Relaxed structures from a DFT study of SiH2Cl adsorbed on Si/Ti-terminated Ti5Si3(0001)

They can include metastable forms and reference structures, such as a clean host or a free molecule. Learned potentials proposed many of the starting structures, and made any amorphous part.

A slab (ClH2Si37Ti54, net moment 3.1 μB), relaxed in rev-vdW-DF2 with the first 48 atoms held:
94
Lattice="12.894 0 0 -6.447 11.1665 0 0 0 25" pbc="T T F"
Si 6.447 0.807 6
Si 2.525 1.458 6
Si 10.369 1.458 6
Ti 0 1.858 6
Ti 4.838 2.793 6
Ti 8.056 2.793 6
Si 0 4.529 6
Si 3.922 5.18 6
Si 8.972 5.18 6
Ti 6.447 5.58 6
Ti -1.609 6.515 6
Ti 1.609 6.515 6
Si 6.447 8.251 6
Si -2.525 8.902 6
Si 2.525 8.902 6
Ti 0 9.303 6
Ti -4.838 10.237 6
Ti 4.838 10.237 6
Ti 4.298 0 7.276
Ti 8.596 0 7.276
Ti -2.149 3.722 7.276
Ti 2.149 3.722 7.276
Ti -4.298 7.444 7.276
Ti 4.298 7.444 7.276
Ti 1.609 0.929 8.552
Ti 11.285 0.929 8.552
Ti 6.447 1.864 8.552
Si 3.922 2.264 8.552
Si 8.972 2.264 8.552
Si 0 2.915 8.552
Ti 4.838 4.651 8.552
Ti 8.056 4.651 8.552
Ti 0 5.586 8.552
Si -2.525 5.987 8.552
Si 2.525 5.987 8.552
Si 6.447 6.637 8.552
Ti -1.609 8.373 8.552
Ti 1.609 8.373 8.552
Ti 6.447 9.308 8.552
Si -3.922 9.709 8.552
Si 3.922 9.709 8.552
Si 0 10.36 8.552
Ti 4.298 0 9.829
Ti 8.596 0 9.829
Ti -2.149 3.722 9.829
Ti 2.149 3.722 9.829
Ti -4.298 7.444 9.829
Ti 4.298 7.444 9.829
Ti -0.002 1.808 11.04
Ti 4.859 10.25 11.045
Si 6.449 0.778 11.087
Si 2.554 1.474 11.149
Si 10.338 1.475 11.098
Ti 4.871 2.814 11.077
Ti 8.027 2.811 11.08
Si -0.001 4.471 11.125
Si 3.897 5.199 11.086
Si 8.996 5.195 11.081
Ti 6.448 5.549 11.076
Ti -1.58 6.528 11.087
Ti 1.578 6.527 11.085
Si 6.447 8.216 11.084
Si -2.56 8.924 11.114
Si 2.556 8.921 11.107
Ti 0 9.272 11.083
Ti -4.869 10.251 11.054
Ti 4.323 0.017 12.542
Ti 8.587 0.016 12.541
Ti 2.185 3.733 12.536
Ti 10.706 3.733 12.536
Ti 4.302 7.438 12.54
Ti 8.599 7.42 12.533
Ti 6.464 9.355 13.429
Ti 11.276 0.946 13.517
Ti 6.453 1.839 13.473
Si -0.002 2.926 13.546
Ti 4.83 4.674 13.467
Ti 8.063 4.665 13.466
Ti 0.005 5.589 13.481
Ti -1.601 8.373 13.474
Ti 1.613 8.374 13.471
Ti 1.643 0.938 13.643
Si -3.917 9.703 13.601
Si 3.94 9.72 13.621
Si 3.98 2.297 13.673
Si 8.933 2.289 13.693
Si -2.488 6.008 13.696
Si 2.499 6.01 13.689
Si 6.45 6.618 13.67
Si 0.008 10.321 13.69
Si 6.272 11.136 15.347
H 11.47 0.892 15.554
Cl 1.516 1.128 16.179
H 6.18 10.075 16.406

A slab (ClH2Si37Ti54, net moment 2.2 μB), relaxed in rev-vdW-DF2 with the first 48 atoms held:
94
Lattice="12.894 0 0 -6.447 11.1665 0 0 0 25" pbc="T T F"
Si 6.447 0.807 6
Si 2.525 1.458 6
Si 10.369 1.458 6
Ti 0 1.858 6
Ti 4.838 2.793 6
Ti 8.056 2.793 6
Si 0 4.529 6
Si 3.922 5.18 6
Si 8.972 5.18 6
Ti 6.447 5.58 6
Ti -1.609 6.515 6
Ti 1.609 6.515 6
Si 6.447 8.251 6
Si -2.525 8.902 6
Si 2.525 8.902 6
Ti 0 9.303 6
Ti -4.838 10.237 6
Ti 4.838 10.237 6
Ti 4.298 0 7.276
Ti 8.596 0 7.276
Ti -2.149 3.722 7.276
Ti 2.149 3.722 7.276
Ti -4.298 7.444 7.276
Ti 4.298 7.444 7.276
Ti 1.609 0.929 8.552
Ti 11.285 0.929 8.552
Ti 6.447 1.864 8.552
Si 3.922 2.264 8.552
Si 8.972 2.264 8.552
Si 0 2.915 8.552
Ti 4.838 4.651 8.552
Ti 8.056 4.651 8.552
Ti 0 5.586 8.552
Si -2.525 5.987 8.552
Si 2.525 5.987 8.552
Si 6.447 6.637 8.552
Ti -1.609 8.373 8.552
Ti 1.609 8.373 8.552
Ti 6.447 9.308 8.552
Si -3.922 9.709 8.552
Si 3.922 9.709 8.552
Si 0 10.36 8.552
Ti 4.298 0 9.829
Ti 8.596 0 9.829
Ti -2.149 3.722 9.829
Ti 2.149 3.722 9.829
Ti -4.298 7.444 9.829
Ti 4.298 7.444 9.829
Ti -1.582 6.531 11.04
Ti 1.575 6.532 11.047
Ti -0.002 9.265 11.047
Si 6.447 0.759 11.119
Si 2.549 1.471 11.081
Si 10.344 1.474 11.085
Ti 0 1.825 11.083
Ti 4.864 2.809 11.086
Ti 8.029 2.809 11.083
Si 0 4.495 11.095
Si 3.88 5.204 11.12
Si 9.011 5.202 11.114
Ti 6.447 5.549 11.085
Si 6.449 8.222 11.084
Si -2.555 8.919 11.095
Si 2.552 8.918 11.13
Ti -4.867 10.254 11.081
Ti 4.87 10.256 11.08
Ti 4.267 0.007 12.537
Ti 8.625 0.004 12.539
Ti -2.134 3.704 12.541
Ti 2.139 3.691 12.536
Ti -4.308 7.465 12.541
Ti 4.318 7.466 12.539
Ti 1.629 0.939 13.468
Ti 11.263 0.946 13.47
Ti 6.451 1.871 13.476
Ti 8.054 4.649 13.472
Ti 4.846 4.65 13.476
Ti 0.014 5.562 13.504
Ti -1.622 8.397 13.502
Ti 6.452 9.283 13.469
Si -2.513 5.994 13.587
Si 2.529 5.981 13.576
Ti 1.64 8.391 13.585
Si -0.003 10.366 13.578
Si 3.959 2.286 13.692
Si 8.943 2.287 13.685
Si 0.002 2.864 13.698
Si 6.452 6.601 13.688
Si -3.964 9.735 13.696
Si 3.978 9.741 13.684
Si -0.116 7.377 15.21
H -0.103 5.905 15.686
H -1.385 8.123 15.689
Cl 1.517 8.32 16.254
